Relaxed structures from a DFT study of these cases:
- an O vacancy with 2 La in place of Hf and Zr beside it near the interface of orthorhombic Hf0.5Zr0.5O2(100) on amorphous SiO2
- an O vacancy near the interface of orthorhombic Hf0.5Zr0.5O2(100) on amorphous SiO2

They can include metastable forms and reference structures, such as a clean host or a free molecule. Learned potentials proposed many of the starting structures, and made any amorphous part.

A periodic cell (Hf24La2O173Si37Zr24, charge -2), relaxed in r2SCAN:
260
Lattice="11.3069 0 0 0.0483 11.343 0 0 0 25.8547" pbc="T T T"
O 11.181 10.279 0.012
O 6.715 1.082 0.131
O 2.866 6.029 0.14
O 4.931 7.665 0.215
O 7.251 8.865 0.232
O 9.296 1.899 0.26
O 0.339 6.807 0.287
O 4.87 4.147 0.361
O 2.434 10.948 0.362
Zr 2.397 1.866 0.946
Zr 9.094 4.148 0.937
Hf 1.084 5.001 0.953
Hf 3.544 9.341 1.087
Zr 11.28 8.623 1.19
Hf 5.886 2.804 1.336
Zr 4.628 5.855 1.297
Zr 6.821 10.718 1.272
Hf 10.447 0.631 1.43
Hf 8.211 7.422 1.389
O 4.233 1.616 1.742
O 8.786 10.764 1.709
O 10.897 3.704 1.8
O 6.584 6.217 1.828
O 1.85 8.458 1.852
O 0.921 1.111 2.444
O 7.665 3.341 2.401
O 1.999 3.435 2.397
O 5.293 10.1 2.382
O 9.889 7.949 2.548
O 3.16 5.603 2.633
O 8.878 5.632 2.554
O 4.141 7.929 2.645
O 6.461 1.044 2.708
O 11.017 10.259 2.668
O 0.666 6.143 2.902
O 7.462 8.706 2.932
O 5.258 4.067 2.955
O 2.987 10.731 2.997
O 9.764 1.639 3.084
Zr 4.58 0.535 3.62
Zr 0.234 2.876 3.617
Zr 7.044 5.144 3.646
Zr 2.405 7.352 3.628
Zr 9.259 9.719 3.732
Hf 7.923 1.837 4.011
Hf 3.396 4.101 4.005
Hf 10.28 6.324 4.015
Hf 5.633 8.613 3.96
Hf 1.234 10.909 3.983
O 3.446 2.009 4.394
O 5.794 6.547 4.428
O 10.296 4.258 4.484
O 1.21 8.815 4.464
O 8.063 11.121 4.486
O 0.475 1.312 5.026
O 7.265 3.583 5.038
O 9.547 8.12 5.049
O 5.033 10.357 5
O 2.717 5.834 5.1
O 1.644 3.582 5.188
O 8.445 5.858 5.197
O 3.921 8.095 5.238
O 6.158 1.317 5.271
O 10.696 10.415 5.261
O 6.947 8.831 5.641
O 9.127 2.029 5.738
O 4.657 4.271 5.666
O 0.149 6.541 5.695
O 2.437 11.097 5.692
Zr 2.263 1.831 6.295
Zr 9.08 4.108 6.311
Zr 4.542 6.357 6.282
Zr 0.05 8.664 6.286
Zr 6.833 10.918 6.284
Hf 5.829 2.897 6.643
Hf 8.104 7.464 6.61
Hf 3.597 9.694 6.613
Hf 10.328 0.668 6.653
Hf 1.317 5.147 6.66
O 4.129 1.716 7.062
O 10.912 3.97 7.137
O 6.401 6.285 7.077
O 1.895 8.534 7.086
O 8.67 10.814 7.14
O 0.802 1.16 7.626
O 5.377 10.219 7.595
O 7.599 3.461 7.715
O 3.107 5.661 7.67
O 9.883 7.989 7.654
O 8.759 5.726 7.816
O 4.217 7.968 7.835
O 11.046 10.253 7.826
O 6.502 1.179 7.903
O 1.959 3.414 7.869
O 0.71 6.252 8.332
O 7.495 8.56 8.335
O 9.701 1.746 8.424
O 5.206 3.983 8.351
O 3.02 10.796 8.355
Zr 4.731 0.65 8.913
Zr 6.932 5.242 8.922
Zr 2.466 7.415 8.904
Zr 9.248 9.774 8.927
Zr 0.156 2.903 9.007
Hf 10.164 6.447 9.219
Hf 5.645 8.642 9.234
Hf 1.18 10.863 9.225
Hf 3.387 4.064 9.301
Hf 7.854 1.981 9.377
O 5.58 6.52 9.65
O 1.183 8.749 9.622
O 3.501 2.023 9.695
O 10.193 4.376 9.78
O 8.147 11.274 9.89
O 0.539 1.243 10.174
O 5.148 10.428 10.167
O 2.719 5.847 10.277
O 9.582 8.193 10.27
O 7.156 3.795 10.422
O 8.358 6.071 10.419
O 10.73 10.362 10.36
O 1.514 3.686 10.521
O 6.102 1.448 10.588
O 3.872 8.164 10.555
O 6.755 8.734 10.935
O 11.297 6.548 10.996
O 8.958 2.345 11.111
O 4.545 4.183 11.089
O 2.278 10.648 11.177
Zr 8.958 4.372 11.507
Zr 4.441 6.348 11.473
Zr 0.145 8.678 11.455
Zr 6.749 10.786 11.523
La 2.341 1.608 11.667
Hf 1.207 5.312 11.922
La 9.912 0.485 11.955
Hf 8.23 7.759 11.972
Hf 5.816 2.98 12.18
O 6.349 6.344 12.199
O 8.45 10.055 12.221
O 1.826 8.112 12.316
Hf 3.359 9.369 12.336
O 10.851 4.05 12.511
O 4.341 1.493 12.835
O 3.006 5.809 12.915
O 8.711 5.869 13.036
O 10.051 8.033 12.987
O 11.177 10.201 13.084
O 5.159 10.422 13.054
O 6.735 1.02 13.157
O 4.596 7.73 13.223
Si 0.261 2.797 13.329
O 1.919 3.428 13.337
O 7.449 3.796 13.268
Si 6.064 7.166 13.623
O 4.672 3.754 13.72
O 7.228 8.234 13.691
Si 5.29 0.538 13.76
O 0.785 5.949 13.854
Si 10.468 9.144 14.09
Si 7.781 5.147 14.173
O 2.684 9.896 14.184
Si 3.226 3.652 14.404
Si 2.268 6.17 14.397
O 6.44 5.966 14.686
O 11.092 2.777 14.876
O 0.363 8.646 15.034
O 9.281 9.574 15.128
O 2.846 4.943 15.302
O 2.629 7.486 15.261
Si 1.943 8.958 15.251
O 5.061 0.751 15.376
O 3.031 2.346 15.379
O 8.688 5.01 15.522
O 0.415 0.331 15.955
Si 11.136 1.823 16.159
Si 4.271 1.871 16.289
O 5.158 3.223 16.542
O 9.549 7.368 16.521
O 9.583 1.605 16.585
Si 9.269 8.964 16.639
Si 9.438 5.772 16.739
O 1.873 9.635 16.757
O 10.841 5.016 17.051
Si 0.591 10.55 17.142
O 0.629 2.652 17.302
O 7.583 3.103 17.356
O 7.838 9.191 17.436
O 10.493 9.735 17.406
O 3.802 1.414 17.796
Si 6.122 3.615 17.77
Si 8.782 2.175 17.856
Si 11.154 3.818 18.106
O 6.162 5.184 18.195
O 8.705 5.566 18.162
O 0.798 0.071 18.499
O 8.16 0.927 18.658
O 9.825 3.078 18.719
Si 7.118 8.936 18.892
Si 7.408 5.835 19.042
O 5.641 2.753 19.055
O 5.497 9.051 19.167
Si 4.312 1.863 19.289
O 0.727 4.343 19.328
O 7.388 7.412 19.311
O 1.321 6.918 19.675
O 7.79 9.986 19.924
Si 8.475 0.075 19.986
O 0.626 9.405 20.014
Si 0.339 10.976 19.966
O 4.716 0.537 20.1
O 10.086 11.21 20.16
O 3.346 2.689 20.326
Si 1.2 5.455 20.363
O 3.125 8.731 20.421
O 7.524 5.107 20.474
Si 1.582 8.255 20.556
Si 4.732 8.8 20.599
O 2.665 5.115 20.921
O 1.015 0.463 21.127
O 7.989 0.939 21.237
O 5.115 4.388 21.188
O 5.24 7.454 21.345
Si 3.606 3.913 21.401
O 0.204 5.55 21.642
Si 4.7 0.18 21.685
Si 6.605 4.645 21.718
O 5.106 9.958 21.675
O 1.057 7.979 22.068
O 3.276 0.423 22.346
O 7.235 3.283 22.286
Si 7.246 1.685 22.425
O 5.749 1.088 22.513
Si 1.708 0.674 22.557
Si 0.456 6.653 22.815
O 6.503 5.785 22.864
Si 5.471 7.04 22.902
O 3.406 3.661 22.994
O 1.409 2.161 23.122
O 4.083 6.699 23.631
O 10.4 6.797 23.661
O 6.163 8.249 23.743
O 1.233 10.946 23.661
O 8.089 1.394 23.774
O 1.624 6.244 23.83
Si 2.518 2.874 24.118
Si 2.826 6.979 24.661
O 3.303 1.746 24.943
O 2.662 8.509 25.136
Si 7.917 1.918 25.274
Si 10.185 6.468 25.259
Si 5.86 8.702 25.253
Si 1.129 11.119 25.254
O 1.869 3.616 25.456
O 10.677 4.823 25.505
O 7.427 3.424 25.607
O 5.189 10.128 25.621
O 0.575 1.246 25.76
O 8.629 5.924 25.788
O 9.674 8.01 25.844

A periodic cell (Hf24La2O173Si37Zr24), relaxed in r2SCAN:
260
Lattice="11.3069 0 0 0.0483 11.343 0 0 0 25.8547" pbc="T T T"
O 11.182 10.302 0.02
O 6.738 1.11 0.111
O 2.866 6.035 0.124
O 4.941 7.693 0.218
O 7.269 8.884 0.23
O 9.318 1.932 0.28
O 4.891 4.168 0.347
O 0.349 6.816 0.265
O 2.444 10.951 0.347
Zr 2.418 1.881 0.936
Zr 9.11 4.166 0.931
Hf 1.094 5.01 0.916
Hf 3.562 9.336 1.025
Zr 11.294 8.633 1.167
Zr 6.837 10.744 1.238
Hf 5.918 2.829 1.313
Zr 4.642 5.872 1.271
Hf 10.47 0.651 1.422
Hf 8.231 7.445 1.373
O 4.26 1.651 1.731
O 8.801 10.789 1.709
O 10.912 3.753 1.814
O 6.594 6.251 1.824
O 1.866 8.491 1.838
O 0.938 1.15 2.443
O 7.683 3.38 2.395
O 2.026 3.473 2.39
O 5.312 10.146 2.359
O 9.903 7.982 2.533
O 3.192 5.651 2.632
O 8.891 5.669 2.569
O 4.155 7.984 2.646
O 6.495 1.079 2.692
O 11.043 10.284 2.667
O 5.281 4.104 2.948
O 0.691 6.203 2.911
O 7.481 8.735 2.934
O 3.009 10.793 3.008
O 9.794 1.675 3.085
Zr 4.605 0.578 3.588
Zr 0.263 2.919 3.599
Zr 7.056 5.191 3.629
Zr 2.414 7.398 3.6
Zr 9.27 9.759 3.7
Hf 5.648 8.665 3.936
Hf 7.954 1.879 3.984
Hf 3.424 4.151 3.988
Hf 10.301 6.373 4.005
Hf 1.26 10.951 3.967
O 3.476 2.06 4.394
O 5.818 6.603 4.437
O 10.331 4.31 4.495
O 1.243 8.863 4.475
O 8.095 11.169 4.48
O 0.509 1.358 5.027
O 7.301 3.63 5.028
O 9.578 8.171 5.042
O 5.062 10.411 4.993
O 2.749 5.893 5.102
O 1.668 3.643 5.183
O 8.465 5.911 5.214
O 6.191 1.369 5.257
O 3.956 8.157 5.261
O 10.72 10.463 5.257
O 6.975 8.89 5.639
O 9.165 2.085 5.738
O 4.69 4.334 5.666
O 0.17 6.6 5.713
O 2.458 11.148 5.705
Zr 2.313 1.884 6.255
Zr 9.119 4.161 6.282
Zr 4.575 6.423 6.261
Zr 0.072 8.73 6.268
Zr 6.869 10.966 6.254
Hf 10.372 0.707 6.61
Hf 5.887 2.948 6.596
Hf 1.362 5.222 6.639
Hf 8.125 7.535 6.593
Hf 3.638 9.758 6.604
O 4.168 1.787 7.055
O 6.429 6.348 7.092
O 1.931 8.593 7.091
O 8.697 10.892 7.125
O 10.951 4.057 7.165
O 0.835 1.238 7.634
O 9.901 8.066 7.641
O 5.406 10.297 7.602
O 7.647 3.519 7.7
O 3.145 5.754 7.676
O 2.039 3.474 7.828
O 8.8 5.779 7.843
O 11.061 10.332 7.843
O 6.53 1.255 7.881
O 4.267 8.072 7.894
O 5.285 4.08 8.33
O 7.5 8.613 8.343
O 9.767 1.822 8.422
O 0.759 6.334 8.369
O 3.026 10.873 8.385
Zr 4.767 0.681 8.861
Zr 0.239 2.93 8.916
Zr 6.947 5.328 8.877
Zr 2.486 7.57 8.876
Zr 9.235 9.885 8.944
Hf 3.487 4.153 9.223
Hf 10.187 6.6 9.167
Hf 7.923 1.984 9.307
Hf 5.691 8.761 9.314
Hf 1.169 10.957 9.255
O 1.154 8.848 9.616
O 3.652 2.124 9.711
O 5.64 6.64 9.728
O 8.066 11.303 9.818
O 10.482 4.511 9.928
O 0.63 1.381 10.245
O 2.752 5.951 10.242
O 5.157 10.549 10.209
O 9.555 8.294 10.252
O 1.669 3.698 10.388
O 7.245 3.852 10.388
O 8.43 6.076 10.392
O 10.681 10.538 10.425
O 6.174 1.563 10.599
O 3.929 8.283 10.674
O 11.245 6.737 11.012
O 6.944 8.912 10.997
O 9.038 2.379 11.065
O 4.59 4.325 11.082
O 2.118 10.724 11.217
Zr 9.045 4.372 11.437
Hf 1.144 5.304 11.419
Zr 4.424 6.449 11.493
Zr 0.146 8.854 11.469
La 2.527 1.687 11.641
Zr 6.777 10.963 11.63
Hf 8.204 7.61 11.885
Hf 5.973 3.05 12.019
La 10.2 0.772 12.179
O 6.388 6.287 12.175
O 1.796 8.257 12.316
O 11.021 4.04 12.525
Hf 3.275 9.577 12.5
O 8.467 10.923 12.536
O 2.399 5.764 12.934
O 9.891 8.222 12.881
O 8.827 5.776 13.025
O 6.053 1.178 13.069
O 7.532 3.717 13.239
O 5.372 10.152 13.157
O 11.172 10.263 13.21
O 3.471 0.378 13.261
O 4.418 3.098 13.377
O 4.553 7.407 13.384
O 1.867 3.121 13.563
O 7.273 8.116 13.646
Si 6.109 7.039 13.652
Si 4.966 0.243 13.877
Si 0.381 3.713 13.96
Si 10.361 9.18 14.109
Si 7.899 5.046 14.169
O 2.71 9.524 14.428
Si 3.276 3.299 14.459
O 10.936 2.41 14.572
Si 2.182 5.815 14.573
O 0.688 5.084 14.746
O 6.539 5.815 14.669
O 0.209 8.441 14.957
O 3.261 4.752 15.149
O 9.182 9.561 15.156
Si 1.767 8.671 15.377
O 5.017 0.508 15.504
O 8.827 4.888 15.495
O 2.308 7.131 15.455
O 3.043 2.157 15.572
O 0.324 0.194 15.948
Si 11.035 1.685 16.058
Si 4.298 1.64 16.444
O 9.5 1.547 16.513
O 9.401 7.317 16.512
O 5.201 2.999 16.586
Si 9.118 8.917 16.653
Si 9.402 5.73 16.784
O 1.628 9.408 16.845
O 0.553 2.698 17.019
O 10.826 5.067 17.171
Si 0.437 10.449 17.189
O 7.596 3.016 17.439
O 7.687 9.142 17.424
O 10.324 9.677 17.447
Si 6.117 3.484 17.829
O 3.824 1.236 17.947
Si 8.799 2.067 17.873
Si 11.171 3.757 18.06
O 8.607 5.461 18.144
O 6.09 5.062 18.212
O 0.619 0.071 18.483
O 8.271 0.786 18.676
O 9.897 2.949 18.68
Si 7.042 8.871 18.911
Si 7.327 5.749 19.049
O 5.662 2.638 19.125
O 5.442 9.022 19.228
O 0.798 4.196 19.281
O 7.301 7.329 19.267
Si 4.347 1.748 19.417
O 1.264 6.815 19.625
O 0.696 9.359 19.898
O 7.79 9.876 19.935
Si 0.325 10.912 19.991
Si 8.539 11.297 20.04
O 4.798 0.458 20.245
Si 1.194 5.351 20.324
O 10.085 11.062 20.337
O 3.356 2.599 20.396
O 3.109 8.567 20.446
O 7.504 5.04 20.483
Si 1.548 8.156 20.499
Si 4.7 8.706 20.657
O 2.668 5.06 20.88
O 1.081 0.397 21.099
O 7.939 0.856 21.233
O 5.104 4.356 21.184
Si 3.602 3.877 21.41
O 5.28 7.367 21.36
O 0.21 5.445 21.617
Si 6.592 4.572 21.733
Si 4.72 0.075 21.82
O 5.019 9.834 21.781
O 0.952 7.923 21.989
O 7.177 3.184 22.282
O 3.291 0.403 22.428
Si 7.253 1.593 22.46
Si 1.715 0.647 22.554
O 5.801 0.918 22.673
Si 0.429 6.589 22.768
O 6.51 5.695 22.898
Si 5.505 6.971 22.921
O 3.397 3.67 23.008
O 1.411 2.14 23.104
O 4.103 6.677 23.646
O 10.384 6.742 23.631
O 1.206 10.936 23.657
O 8.174 1.386 23.779
O 1.623 6.249 23.787
O 6.22 8.177 23.755
Si 2.507 2.866 24.105
Si 2.821 6.97 24.63
O 3.304 1.755 24.945
O 2.668 8.503 25.113
Si 10.19 6.471 25.237
Si 5.89 8.701 25.233
Si 1.132 11.13 25.247
Si 7.956 1.936 25.262
O 1.862 3.618 25.443
O 10.685 4.827 25.496
O 7.454 3.442 25.592
O 5.214 10.133 25.576
O 0.59 1.259 25.761
O 8.64 5.937 25.795
O 9.69 8.019 25.818

A periodic cell (Hf24La2O173Si37Zr24, charge -2, net moment 2 μB), relaxed in r2SCAN:
260
Lattice="11.3069 0 0 0.0483 11.343 0 0 0 25.8547" pbc="T T T"
O 9.705 7.979 0.009
O 2.881 5.99 0.087
O 11.207 10.258 0.055
O 6.759 1.035 0.15
O 9.335 1.884 0.242
O 0.389 6.813 0.239
O 4.946 7.638 0.206
O 7.289 8.826 0.235
O 4.891 4.114 0.321
O 2.475 10.919 0.362
Zr 9.126 4.13 0.905
Zr 2.41 1.87 0.96
Hf 1.107 5.018 0.97
Hf 3.578 9.285 1.015
Zr 11.273 8.589 1.218
Hf 5.92 2.792 1.328
Zr 4.631 5.804 1.27
Zr 6.847 10.651 1.303
Hf 10.473 0.646 1.446
Hf 8.211 7.363 1.438
O 4.247 1.635 1.748
O 8.825 10.806 1.729
O 10.953 3.677 1.782
O 6.585 6.198 1.766
O 1.874 8.476 1.827
O 7.67 3.349 2.397
O 2.037 3.444 2.42
O 5.241 10.14 2.357
O 0.941 1.132 2.462
O 9.008 5.554 2.477
O 3.123 5.637 2.596
O 4.157 7.951 2.647
O 9.865 7.985 2.588
O 6.482 1.048 2.728
O 11.042 10.275 2.696
O 5.236 4.121 2.906
O 0.652 6.217 2.89
O 7.429 8.896 2.874
O 9.786 1.671 3.101
O 2.987 10.795 3.064
Zr 4.584 0.569 3.61
Zr 0.249 2.914 3.616
Zr 7.091 5.233 3.602
Zr 2.406 7.396 3.607
Zr 9.258 9.781 3.719
Hf 7.933 1.895 4.009
Hf 3.425 4.149 3.99
Hf 10.247 6.377 4.014
Hf 5.638 8.659 3.955
Hf 1.245 10.951 4.002
O 3.481 2.064 4.425
O 10.336 4.298 4.5
O 5.778 6.618 4.455
O 1.229 8.857 4.481
O 8.102 11.189 4.525
O 5.064 10.413 5.016
O 0.5 1.362 5.05
O 7.3 3.638 5.06
O 2.746 5.893 5.091
O 9.556 8.188 5.07
O 1.671 3.642 5.208
O 8.501 5.897 5.249
O 6.183 1.375 5.294
O 3.923 8.177 5.263
O 10.719 10.464 5.293
O 6.972 8.893 5.644
O 4.679 4.336 5.674
O 0.17 6.603 5.698
O 2.45 11.159 5.743
O 9.164 2.083 5.758
Zr 2.299 1.895 6.289
Zr 9.108 4.153 6.302
Zr 4.58 6.43 6.252
Zr 0.065 8.719 6.287
Zr 6.866 10.975 6.282
Hf 10.365 0.713 6.644
Hf 5.877 2.968 6.618
Hf 1.354 5.226 6.642
Hf 8.132 7.533 6.609
Hf 3.631 9.766 6.628
O 4.149 1.805 7.102
O 6.431 6.348 7.089
O 1.922 8.61 7.111
O 10.955 4.054 7.16
O 8.695 10.896 7.163
O 5.396 10.318 7.631
O 0.823 1.248 7.659
O 7.631 3.529 7.721
O 3.134 5.766 7.681
O 9.906 8.055 7.669
O 6.516 1.265 7.913
O 2.018 3.492 7.885
O 8.787 5.794 7.86
O 4.269 8.082 7.89
O 11.056 10.33 7.877
O 5.251 4.099 8.349
O 7.51 8.632 8.348
O 0.746 6.333 8.355
O 3.019 10.887 8.423
O 9.756 1.829 8.451
Zr 4.744 0.722 8.911
Zr 6.941 5.342 8.896
Zr 2.495 7.551 8.89
Zr 0.213 2.972 8.955
Zr 9.24 9.871 8.972
Hf 10.204 6.547 9.198
Hf 7.91 2.007 9.328
Hf 3.455 4.188 9.276
Hf 5.692 8.796 9.307
Hf 1.163 10.955 9.281
O 1.164 8.828 9.641
O 5.657 6.683 9.706
O 3.6 2.15 9.798
O 10.281 4.435 9.825
O 8.086 11.317 9.842
O 0.605 1.391 10.249
O 5.164 10.568 10.229
O 2.749 5.977 10.277
O 9.618 8.262 10.285
O 7.212 3.872 10.392
O 8.412 6.097 10.428
O 1.592 3.794 10.501
O 10.691 10.51 10.451
O 6.143 1.575 10.588
O 3.92 8.326 10.638
O 11.31 6.632 11.044
O 6.981 8.947 10.981
O 4.619 4.376 11.067
O 8.905 2.353 11.157
O 2.086 10.699 11.259
Zr 9.028 4.366 11.467
Zr 4.451 6.525 11.483
Zr 0.19 8.828 11.489
Zr 6.799 10.995 11.631
La 2.413 1.728 11.705
Hf 1.251 5.341 11.738
Hf 8.244 7.644 11.887
Hf 5.923 3.084 12.004
La 10.191 0.782 12.183
O 6.391 6.419 12.191
O 1.832 8.203 12.387
O 10.907 3.946 12.472
Hf 3.304 9.59 12.538
O 8.464 10.906 12.573
O 2.945 5.819 12.877
O 9.95 8.197 12.913
O 6.066 1.246 13.076
O 8.788 5.811 13.058
O 3.482 0.425 13.238
O 5.391 10.224 13.171
O 11.2 10.258 13.214
O 7.394 3.813 13.266
O 4.601 7.697 13.328
O 4.348 3.15 13.389
O 1.786 3.296 13.537
Si 6.117 7.229 13.635
O 7.341 8.232 13.648
Si 4.972 0.318 13.861
Si 0.2 3.804 14.017
O 0.806 5.544 13.956
Si 10.404 9.184 14.124
Si 7.787 5.138 14.17
O 11.052 2.103 14.345
Si 3.177 3.379 14.441
Si 2.345 5.986 14.409
O 2.689 9.65 14.453
O 6.461 5.983 14.665
O 0.244 8.476 15.019
O 3.093 4.792 15.22
O 9.226 9.568 15.18
O 2.44 7.233 15.397
Si 1.804 8.737 15.399
O 5.002 0.577 15.494
O 3.001 2.209 15.544
O 8.648 4.923 15.539
Si 11.05 1.606 15.9
O 0.318 0.102 15.976
O 9.504 1.546 16.389
Si 4.261 1.708 16.41
O 9.393 7.302 16.518
O 5.177 3.057 16.591
Si 9.14 8.903 16.659
Si 9.382 5.712 16.761
O 0.549 2.649 16.877
O 1.667 9.396 16.91
O 10.835 5.028 16.999
Si 0.444 10.413 17.238
O 7.594 2.945 17.423
O 7.697 9.133 17.416
O 10.339 9.62 17.504
Si 8.843 2.023 17.78
Si 6.138 3.471 17.821
O 3.793 1.286 17.916
Si 11.196 3.726 17.913
O 6.173 5.049 18.204
O 8.711 5.434 18.197
O 0.593 0.065 18.52
O 8.381 0.736 18.622
O 9.935 2.928 18.569
Si 7.058 8.848 18.899
O 5.66 2.632 19.119
Si 7.399 5.728 19.061
O 0.793 4.207 19.156
O 5.452 8.955 19.201
O 7.367 7.314 19.262
Si 4.334 1.748 19.392
O 1.249 6.795 19.589
O 0.749 9.354 19.908
O 7.757 9.888 19.922
Si 0.323 10.891 20.025
Si 8.557 11.284 20.02
O 4.76 0.428 20.19
Si 1.171 5.318 20.262
O 3.361 2.583 20.399
O 3.129 8.478 20.436
O 10.078 10.977 20.384
O 7.518 5.023 20.502
Si 1.558 8.115 20.488
Si 4.716 8.654 20.637
O 2.641 5.019 20.834
O 1.049 0.392 21.138
O 7.949 0.887 21.179
O 5.093 4.359 21.184
Si 3.59 3.865 21.411
O 5.329 7.339 21.352
O 0.196 5.41 21.569
Si 6.585 4.554 21.738
O 5.014 9.809 21.735
Si 4.703 0.047 21.77
O 0.94 7.877 21.965
O 7.16 3.161 22.277
O 3.285 0.37 22.401
Si 7.249 1.569 22.439
Si 1.714 0.627 22.586
O 5.796 0.888 22.604
Si 0.428 6.538 22.748
O 6.521 5.669 22.906
Si 5.521 6.949 22.923
O 3.379 3.661 23.004
O 1.415 2.123 23.123
O 4.105 6.648 23.606
O 10.397 6.707 23.628
O 1.642 6.202 23.739
O 1.223 10.907 23.685
O 8.137 1.337 23.769
O 6.226 8.156 23.751
Si 2.51 2.854 24.133
Si 2.826 6.932 24.606
O 3.311 1.734 24.948
O 2.69 8.467 25.077
Si 10.2 6.452 25.249
Si 5.912 8.651 25.248
Si 7.944 1.871 25.274
Si 1.151 11.086 25.283
O 1.868 3.598 25.468
O 10.712 4.821 25.515
O 7.441 3.378 25.59
O 5.231 10.081 25.586
O 0.609 1.221 25.773
O 8.641 5.907 25.758
